Relaxed surfaces of K2CuBi (Cmcm)

Miller indices refer to the conventional cell with roughly a = 10.6 Å, b = 7.9 Å, c = 6.3 Å. A slab's termination, or an adsorbate's site, needn't be the most stable one. Unless it was free, the lattice is the bulk crystal's, which may come from another functional.

A (100) slab (6 Bi, 6 Cu and 12 K atoms), relaxed in r2SCAN+rVV10:
24
Lattice="6.2997 0 0 0 7.9225 0 0 0 29.7572" pbc="T T F"
K 1.575 2.214 7.828
K 4.725 5.708 7.828
Bi 4.725 2.028 9.53
Bi 1.575 5.894 9.53
Cu 0 0 9.731
Cu 3.15 0 9.731
K 1.575 2.742 11.39
K 4.725 5.18 11.39
K 4.725 1.265 13.076
K 1.575 6.658 13.076
Bi 1.575 1.933 14.879
Cu 0 3.961 14.879
Cu 3.15 3.961 14.879
Bi 4.725 5.99 14.879
K 4.725 1.265 16.681
K 1.575 6.658 16.681
K 1.575 2.742 18.367
K 4.725 5.18 18.367
Cu 0 0 20.026
Cu 3.15 0 20.026
Bi 4.725 2.028 20.227
Bi 1.575 5.894 20.227
K 1.575 2.214 21.929
K 4.725 5.708 21.929

A (310) slab (8 Bi, 8 Cu and 16 K atoms), relaxed in r2SCAN+rVV10 with the first 16 atoms held:
32
Lattice="6.2997 0 0 0 13.0166 0 0 0 30.7068" pbc="T T F"
Bi 4.725 4.738 12.909
K 4.725 8.402 13.229
K 4.725 12.727 13.198
Cu 0 2.885 13.737
Cu 3.15 2.885 13.737
K 1.575 10.383 14.245
K 1.575 6.059 14.276
Bi 1.575 1.031 14.565
Bi 4.725 10.521 16.142
K 4.725 5.494 16.43
K 4.725 1.169 16.462
Cu 0 8.668 16.97
Cu 3.15 8.668 16.97
K 1.575 3.15 17.478
K 1.575 11.842 17.509
Bi 1.575 6.815 17.798
K 1.575 10.484 8.171
Bi 4.725 11.942 9.554
K 4.725 7.15 9.918
Cu 3.42 10.07 10.738
Cu 6.03 10.07 10.738
K 1.575 0.201 10.996
K 1.575 4.459 11.175
Bi 1.575 8.296 11.263
Bi 4.725 3.256 19.444
K 4.725 7.093 19.531
K 4.725 11.351 19.711
Cu 0.27 1.482 19.969
Cu 2.88 1.482 19.969
K 1.575 4.403 20.788
Bi 1.575 12.627 21.153
K 4.725 1.069 22.535

A (110) slab (4 Bi, 4 Cu and 8 K atoms), relaxed in r2SCAN+rVV10:
16
Lattice="6.2997 0 0 0 6.6256 0 0 0 28.1817" pbc="T T F"
K 4.725 0.083 8.241
Bi 4.725 3.31 9.253
K 1.575 4.511 9.916
Cu 3.402 1.911 10.981
Cu 6.047 1.911 10.981
K 4.725 5.461 12.114
Bi 1.575 0.707 12.377
K 1.575 3.948 14.014
K 4.725 1.719 14.168
Bi 4.725 4.96 15.804
K 1.575 0.206 16.068
Cu 0.252 3.756 17.2
Cu 2.897 3.756 17.2
K 4.725 1.156 18.265
Bi 1.575 2.357 18.929
K 1.575 5.584 19.941
